Relaxed structures: GaAs0.8125P0.1875/AlAs0.6875P0.3125 on GaAs(001)

Each layer is strained to the substrate's lattice, and an alloy is one quasirandom cell.

A superlattice of the two layers (Al24As38Ga24P10), relaxed in r2SCAN:
96
Lattice="7.9917 0 0 0 7.9917 0 0 0 33.3694" pbc="T T T"
Ga 3.996 0.003 0.696
Ga 4.006 3.991 0.676
Ga 7.984 4.006 0.683
Ga 0 7.98 0.701
As 2.003 4.004 2.084
As 5.99 4.004 2.1
As 2.001 7.983 2.105
As 5.99 7.983 2.106
Ga 1.995 2.002 3.485
Ga 5.997 1.999 3.49
Ga 2.04 5.99 3.524
Ga 5.952 5.993 3.528
As 0.001 2 4.904
As 3.995 2 4.881
As 0.001 5.992 4.902
P 3.995 5.992 4.882
Ga 3.995 4.041 6.243
Ga 3.995 7.946 6.241
Ga 0 3.998 6.313
Ga 0.001 7.989 6.311
As 2.023 4.003 7.685
As 5.968 4.003 7.685
As 2.023 7.985 7.685
As 5.968 7.985 7.685
Ga 2.054 1.998 9.088
Ga 5.937 1.999 9.09
Ga 2.048 5.993 9.097
Ga 5.943 5.993 9.098
As 0.001 5.991 10.448
As 0.001 2 10.452
P 3.994 2 10.453
P 3.995 5.992 10.455
Ga 3.996 0.001 11.766
Ga 3.993 3.996 11.773
Ga 0.003 4.004 11.859
Ga 0 7.983 11.85
As 2.024 4.004 13.235
As 5.968 4.004 13.218
As 2.023 7.983 13.214
As 5.968 7.984 13.213
Ga 2.01 1.987 14.615
Ga 5.982 1.996 14.604
Ga 5.935 5.996 14.64
Ga 2.057 6.005 14.654
As 4.002 1.987 16.033
As 7.985 1.987 16.008
P 4.003 6.006 16.031
As 7.985 6.006 16.004
Al 3.999 4.039 17.368
Al 7.989 4 17.389
Al 4.034 7.95 17.413
Al 7.951 7.988 17.434
As 2.003 4.003 18.784
As 5.989 4.002 18.785
As 2.002 7.985 18.802
P 5.988 7.985 18.787
Al 5.987 1.956 20.148
Al 2.004 2.006 20.199
Al 1.993 5.986 20.208
Al 5.999 6.035 20.158
As 4.012 2.002 21.596
As 7.975 2.002 21.586
As 4.012 5.99 21.582
As 7.975 5.99 21.602
Al 7.989 0.004 22.997
Al 4.045 4.005 23.013
Al 7.941 3.993 23.025
Al 3.999 7.983 22.984
As 2.005 4.004 24.389
P 5.986 4.004 24.394
As 2.005 7.983 24.394
As 5.987 7.984 24.396
Al 5.952 2.041 25.741
Al 2.043 1.995 25.786
Al 2.001 5.996 25.82
Al 5.99 5.952 25.775
P 4.013 1.999 27.123
As 7.977 1.999 27.12
P 4.011 5.992 27.121
P 7.976 5.993 27.117
Al 4.001 3.998 28.434
Al 7.988 4.039 28.468
Al 7.941 7.949 28.484
Al 4.047 7.989 28.45
As 2.006 7.985 29.829
P 5.986 7.984 29.846
As 2.007 4.002 29.854
As 5.986 4.001 29.861
Al 1.993 1.99 31.246
Al 5.999 1.951 31.215
Al 5.984 6.039 31.223
Al 2.007 6.002 31.255
As 4.004 1.987 32.634
As 7.984 6.004 32.632
As 7.984 1.987 32.651
As 4.004 6.004 32.652
